Relaxed structures from a DFT study of CCN adsorbed on Ni-terminated δ-Ni2Si(100) (axes b < a < c)

They can include metastable forms and reference structures, such as a clean host or a free molecule. Learned potentials proposed many of the starting structures, and made any amorphous part.

A slab (C2NNi48Si24), relaxed in rev-vdW-DF2 with the first 32 atoms held:
75
Lattice="10.2355 0 0 -0.551 10.2207 0 0 0 22.5" pbc="T T F"
Ni 0.311 1.679 6
Ni 7.85 4.234 6
Ni 5.154 6.789 6
Ni 2.457 9.344 6
Ni 4.737 0.949 6.646
Ni 2.041 3.504 6.646
Ni 9.58 6.059 6.646
Ni 6.883 8.614 6.646
Si 9.008 0.055 6.872
Si 6.311 2.61 6.872
Si 3.615 5.165 6.872
Si 0.918 7.72 6.872
Si 2.542 1.332 7.232
Si -0.155 3.887 7.232
Si 7.384 6.443 7.232
Si 4.687 8.998 7.232
Ni 8.507 2.226 7.459
Ni 5.81 4.782 7.459
Ni 3.114 7.337 7.459
Ni 0.417 9.892 7.459
Ni 6.777 0.401 8.104
Ni 4.081 2.956 8.104
Ni 1.384 5.511 8.104
Ni 8.923 8.067 8.104
Ni 0.762 2.154 8.508
Ni 8.3 4.709 8.508
Ni 5.604 7.264 8.508
Ni 2.907 9.819 8.508
Ni 9.268 0.329 9.154
Ni 6.571 2.884 9.154
Ni 3.874 5.439 9.154
Ni 1.178 7.994 9.154
Si 4.983 1.226 9.335
Si 2.301 3.772 9.347
Si 9.843 6.318 9.304
Si 7.133 8.883 9.319
Si 0.668 10.153 9.717
Si 8.738 2.478 9.77
Si 6.034 5.043 9.776
Si 3.348 7.591 9.797
Ni 0.083 4.124 9.934
Ni 7.64 6.711 9.897
Ni 4.92 9.25 9.928
Ni 2.773 1.583 9.955
Ni 4.491 3.419 10.543
Ni 1.837 5.931 10.531
Ni 7.153 0.85 10.591
Ni 9.413 8.548 10.573
Ni 7.877 4.341 11.01
Ni 5.243 6.876 11.049
Ni 0.362 1.632 11.074
Ni 2.344 9.379 11.122
Ni 9.591 6.046 11.527
Ni 4.685 0.89 11.562
Ni 1.999 3.466 11.583
Ni 6.924 8.615 11.563
Si 9.005 0.082 11.892
Ni 8.449 2.289 12.133
Si 0.91 7.663 12.126
Si 6.191 2.564 12.153
Ni 5.777 4.783 12.212
Si 7.409 6.424 12.231
Ni 3.142 7.297 12.212
Si 2.498 1.285 12.295
Si -0.162 3.891 12.274
Si 3.532 5.068 12.279
Si 4.695 8.999 12.257
Ni 0.374 9.857 12.679
Ni 4.028 2.894 12.894
Ni 1.35 5.499 12.89
Ni 6.66 0.467 13.036
Ni 8.975 7.944 12.972
C 8.995 9.682 13.697
C 7.906 10.156 14.39
N 7.422 0.322 14.871

A slab (C2NNi48Si24), relaxed in rev-vdW-DF2 with the first 32 atoms held:
75
Lattice="10.2355 0 0 -0.551 10.2207 0 0 0 22.5" pbc="T T F"
Ni 0.311 1.679 6
Ni 7.85 4.234 6
Ni 5.154 6.789 6
Ni 2.457 9.344 6
Ni 4.737 0.949 6.646
Ni 2.041 3.504 6.646
Ni 9.58 6.059 6.646
Ni 6.883 8.614 6.646
Si 9.008 0.055 6.872
Si 6.311 2.61 6.872
Si 3.615 5.165 6.872
Si 0.918 7.72 6.872
Si 2.542 1.332 7.232
Si -0.155 3.887 7.232
Si 7.384 6.443 7.232
Si 4.687 8.998 7.232
Ni 8.507 2.226 7.459
Ni 5.81 4.782 7.459
Ni 3.114 7.337 7.459
Ni 0.417 9.892 7.459
Ni 6.777 0.401 8.104
Ni 4.081 2.956 8.104
Ni 1.384 5.511 8.104
Ni 8.923 8.067 8.104
Ni 0.762 2.154 8.508
Ni 8.3 4.709 8.508
Ni 5.604 7.264 8.508
Ni 2.907 9.819 8.508
Ni 9.268 0.329 9.154
Ni 6.571 2.884 9.154
Ni 3.874 5.439 9.154
Ni 1.178 7.994 9.154
Si 4.994 1.227 9.338
Si 2.298 3.776 9.33
Si 9.84 6.331 9.347
Si 7.148 8.89 9.384
Si 8.736 2.476 9.768
Si 6.034 5.027 9.777
Si 3.346 7.573 9.779
Si 0.658 10.138 9.766
Ni 2.778 1.581 9.937
Ni 0.08 4.134 9.938
Ni 7.618 6.704 9.928
Ni 4.934 9.25 9.908
Ni 4.502 3.41 10.543
Ni 1.815 5.954 10.541
Ni 7.213 0.832 10.581
Ni 9.338 8.54 10.554
Ni 7.873 4.3 11.021
Ni 2.521 9.375 11.022
Ni 0.349 1.712 11.071
Ni 5.185 6.824 11.05
Ni 4.709 0.938 11.574
Ni 2.032 3.493 11.559
Ni 9.564 6.026 11.579
Ni 6.84 8.562 11.669
Si 9.057 0.098 12.063
Ni 8.451 2.268 12.184
Si 6.204 2.544 12.241
Ni 5.777 4.751 12.236
Si 7.384 6.362 12.235
Ni 3.077 7.305 12.24
Si 0.845 7.603 12.243
Si 4.609 8.987 12.195
Ni 0.463 9.829 12.2
Si 2.518 1.338 12.267
Si -0.144 3.864 12.271
Si 3.549 5.1 12.262
Ni 6.697 0.348 12.948
Ni 4.022 2.934 12.92
Ni 1.363 5.451 12.921
Ni 8.856 7.987 12.944
C 7.657 9.361 13.461
C 7.058 9.655 14.691
N 6.494 9.939 15.693

A slab (C2NNi48Si24), relaxed in rev-vdW-DF2 with the first 32 atoms held:
75
Lattice="10.2355 0 0 -0.551 10.2207 0 0 0 22.5" pbc="T T F"
Ni 0.311 1.679 6
Ni 7.85 4.234 6
Ni 5.154 6.789 6
Ni 2.457 9.344 6
Ni 4.737 0.949 6.646
Ni 2.041 3.504 6.646
Ni 9.58 6.059 6.646
Ni 6.883 8.614 6.646
Si 9.008 0.055 6.872
Si 6.311 2.61 6.872
Si 3.615 5.165 6.872
Si 0.918 7.72 6.872
Si 2.542 1.332 7.232
Si -0.155 3.887 7.232
Si 7.384 6.443 7.232
Si 4.687 8.998 7.232
Ni 8.507 2.226 7.459
Ni 5.81 4.782 7.459
Ni 3.114 7.337 7.459
Ni 0.417 9.892 7.459
Ni 6.777 0.401 8.104
Ni 4.081 2.956 8.104
Ni 1.384 5.511 8.104
Ni 8.923 8.067 8.104
Ni 0.762 2.154 8.508
Ni 8.3 4.709 8.508
Ni 5.604 7.264 8.508
Ni 2.907 9.819 8.508
Ni 9.268 0.329 9.154
Ni 6.571 2.884 9.154
Ni 3.874 5.439 9.154
Ni 1.178 7.994 9.154
Si 2.293 3.784 9.313
Si 9.836 6.335 9.338
Si 5.005 1.208 9.358
Si 7.136 8.886 9.363
Si 8.734 2.478 9.766
Si 6.025 5.024 9.793
Si 3.335 7.577 9.777
Si 0.65 10.124 9.78
Ni 2.792 1.589 9.878
Ni 0.07 4.136 9.915
Ni 7.615 6.688 9.921
Ni 4.922 9.244 9.979
Ni 7.208 0.843 10.526
Ni 1.783 5.937 10.525
Ni 9.331 8.515 10.542
Ni 4.495 3.361 10.614
Ni 0.359 1.708 11.012
Ni 7.881 4.295 11.036
Ni 2.526 9.405 11.028
Ni 5.188 6.841 11.06
Ni 2.016 3.499 11.54
Ni 4.736 0.956 11.64
Ni 9.558 6.049 11.567
Ni 6.822 8.617 11.609
Si 2.454 1.345 12.137
Si 6.327 2.638 12.069
Ni 8.546 2.223 12.195
Ni 5.769 4.791 12.239
Ni 3.04 7.269 12.18
Ni 0.427 9.845 12.216
Si 8.462 10.205 12.196
Si -0.161 3.895 12.25
Si 3.53 5.084 12.27
Si 7.366 6.45 12.255
Si 0.835 7.638 12.305
Si 4.598 8.887 12.33
Ni 6.91 0.516 12.895
Ni 1.342 5.466 12.908
Ni 8.882 8.037 12.899
Ni 3.977 2.942 13.034
C 4.676 10.218 13.557
C 4.576 0.955 14.262
N 4.044 1.933 14.729

A slab (C2NNi48Si24), relaxed in rev-vdW-DF2 with the first 32 atoms held:
75
Lattice="10.2355 0 0 -0.551 10.2207 0 0 0 22.5" pbc="T T F"
Ni 0.311 1.679 6
Ni 7.85 4.234 6
Ni 5.154 6.789 6
Ni 2.457 9.344 6
Ni 4.737 0.949 6.646
Ni 2.041 3.504 6.646
Ni 9.58 6.059 6.646
Ni 6.883 8.614 6.646
Si 9.008 0.055 6.872
Si 6.311 2.61 6.872
Si 3.615 5.165 6.872
Si 0.918 7.72 6.872
Si 2.542 1.332 7.232
Si -0.155 3.887 7.232
Si 7.384 6.443 7.232
Si 4.687 8.998 7.232
Ni 8.507 2.226 7.459
Ni 5.81 4.782 7.459
Ni 3.114 7.337 7.459
Ni 0.417 9.892 7.459
Ni 6.777 0.401 8.104
Ni 4.081 2.956 8.104
Ni 1.384 5.511 8.104
Ni 8.923 8.067 8.104
Ni 0.762 2.154 8.508
Ni 8.3 4.709 8.508
Ni 5.604 7.264 8.508
Ni 2.907 9.819 8.508
Ni 9.268 0.329 9.154
Ni 6.571 2.884 9.154
Ni 3.874 5.439 9.154
Ni 1.178 7.994 9.154
Si 4.997 1.224 9.348
Si 2.299 3.776 9.33
Si 9.84 6.333 9.348
Si 7.146 8.892 9.393
Si 8.739 2.476 9.77
Si 6.034 5.026 9.779
Si 3.345 7.574 9.779
Si 0.654 10.138 9.77
Ni 2.777 1.58 9.937
Ni 0.08 4.135 9.937
Ni 7.619 6.703 9.926
Ni 4.935 9.246 9.925
Ni 4.501 3.408 10.541
Ni 1.813 5.955 10.541
Ni 7.23 0.833 10.556
Ni 9.33 8.543 10.555
Ni 7.878 4.297 11.022
Ni 5.183 6.82 11.049
Ni 2.518 9.375 11.022
Ni 0.34 1.709 11.076
Ni 4.709 0.933 11.583
Ni 2.027 3.489 11.557
Ni 9.566 6.03 11.582
Ni 6.832 8.559 11.678
Si 9.049 0.098 12.13
Ni 8.442 2.262 12.199
Si 6.2 2.534 12.25
Ni 5.78 4.745 12.234
Si 7.383 6.361 12.228
Ni 3.079 7.304 12.234
Si 0.849 7.604 12.249
Si 4.608 8.992 12.226
Ni 0.456 9.829 12.2
Si 2.515 1.335 12.268
Si -0.15 3.861 12.268
Si 3.551 5.097 12.257
Ni 6.721 0.334 12.926
Ni 4.018 2.933 12.919
Ni 1.364 5.447 12.919
Ni 8.859 8.006 12.926
C 7.596 9.362 13.496
C 7.403 9.214 14.871
N 7.229 9.078 16.027

A slab (C2NNi48Si24), relaxed in rev-vdW-DF2 with the first 32 atoms held:
75
Lattice="10.2355 0 0 -0.551 10.2207 0 0 0 22.5" pbc="T T F"
Ni 0.311 1.679 6
Ni 7.85 4.234 6
Ni 5.154 6.789 6
Ni 2.457 9.344 6
Ni 4.737 0.949 6.646
Ni 2.041 3.504 6.646
Ni 9.58 6.059 6.646
Ni 6.883 8.614 6.646
Si 9.008 0.055 6.872
Si 6.311 2.61 6.872
Si 3.615 5.165 6.872
Si 0.918 7.72 6.872
Si 2.542 1.332 7.232
Si -0.155 3.887 7.232
Si 7.384 6.443 7.232
Si 4.687 8.998 7.232
Ni 8.507 2.226 7.459
Ni 5.81 4.782 7.459
Ni 3.114 7.337 7.459
Ni 0.417 9.892 7.459
Ni 6.777 0.401 8.104
Ni 4.081 2.956 8.104
Ni 1.384 5.511 8.104
Ni 8.923 8.067 8.104
Ni 0.762 2.154 8.508
Ni 8.3 4.709 8.508
Ni 5.604 7.264 8.508
Ni 2.907 9.819 8.508
Ni 9.268 0.329 9.154
Ni 6.571 2.884 9.154
Ni 3.874 5.439 9.154
Ni 1.178 7.994 9.154
Si 4.999 1.221 9.345
Si 2.299 3.772 9.338
Si 9.829 6.328 9.29
Si 7.139 8.886 9.356
Si 8.727 2.464 9.777
Si 6.042 5.009 9.782
Si 3.356 7.573 9.784
Si 0.644 10.143 9.78
Ni 2.776 1.572 9.915
Ni 0.085 4.148 9.932
Ni 7.621 6.69 9.948
Ni 4.917 9.241 9.917
Ni 7.182 0.814 10.532
Ni 4.472 3.38 10.528
Ni 9.328 8.538 10.549
Ni 1.824 5.951 10.563
Ni 0.343 1.74 11.049
Ni 7.928 4.296 11.041
Ni 2.497 9.373 11.045
Ni 5.213 6.816 11.065
Ni 9.618 6.102 11.5
Ni 4.71 0.917 11.574
Ni 1.992 3.503 11.577
Ni 6.896 8.543 11.598
Si 0.944 7.742 12.056
Si 2.525 1.336 12.244
Ni 8.434 2.17 12.18
Ni 5.766 4.693 12.176
Si 3.556 5.079 12.222
Ni 3.127 7.294 12.235
Si 4.696 8.968 12.245
Ni 0.39 9.915 12.213
Si 8.382 10.206 12.243
Si 6.221 2.505 12.313
Si 10.029 3.779 12.254
Si 7.305 6.351 12.294
Ni 6.74 0.335 12.895
Ni 4.024 2.915 12.9
Ni 1.379 5.528 12.961
Ni 9.041 8.088 12.956
C 8.432 6.47 13.781
C 9.344 5.544 13.945
N -0.074 4.578 13.97
